Relaxed crystal structures

ScBC5 (Pmc21), relaxed in PBE:
{"group": "Pmc2_1", "cell": {"a": 3.597, "b": 7.085, "c": 4.992}, "sites": [["Sc", "2a", 0, 0.1377, 0.25], ["B", "2b", 0.5, 0.9146, 0.0985], ["C", "2b", 0.5, 0.9083, 0.4143], ["C", "2b", 0.5, 0.2961, 0.5002], ["C", "2b", 0.5, 0.2966, 0.9805], ["C", "2b", 0.5, 0.391, 0.2412], ["C", "2b", 0.5, 0.4083, 0.7401]]}

Sc2B3C9 (Pm), relaxed in PBE:
{"group": "Pm", "cell": {"a": 7.16, "b": 3.551, "c": 5.067, "beta": 89.89}, "sites": [["Sc", "1a", 0.139, 0, 0.25], ["Sc", "1a", 0.8513, 0, 0.7515], ["B", "1b", 0.9109, 0.5, 0.101], ["B", "1b", 0.079, 0.5, 0.6036], ["C", "1b", 0.9055, 0.5, 0.4173], ["C", "1b", 0.0844, 0.5, 0.9142], ["C", "1b", 0.2868, 0.5, 0.5105], ["C", "1b", 0.7012, 0.5, 0.0033], ["C", "1b", 0.287, 0.5, 0.9783], ["C", "1b", 0.701, 0.5, 0.4823], ["B", "1b", 0.3854, 0.5, 0.2449], ["C", "1b", 0.6038, 0.5, 0.7443], ["C", "1b", 0.4007, 0.5, 0.7434], ["C", "1b", 0.5943, 0.5, 0.2432]]}

ScTi3C4 (Pm-3m), relaxed in PBE:
{"group": "Pm-3m", "cell": {"a": 4.409}, "sites": [["Sc", "1a", 0, 0, 0], ["Ti", "3c", 0, 0.5, 0.5], ["C", "1b", 0.5, 0.5, 0.5], ["C", "3d", 0.5, 0, 0]]}
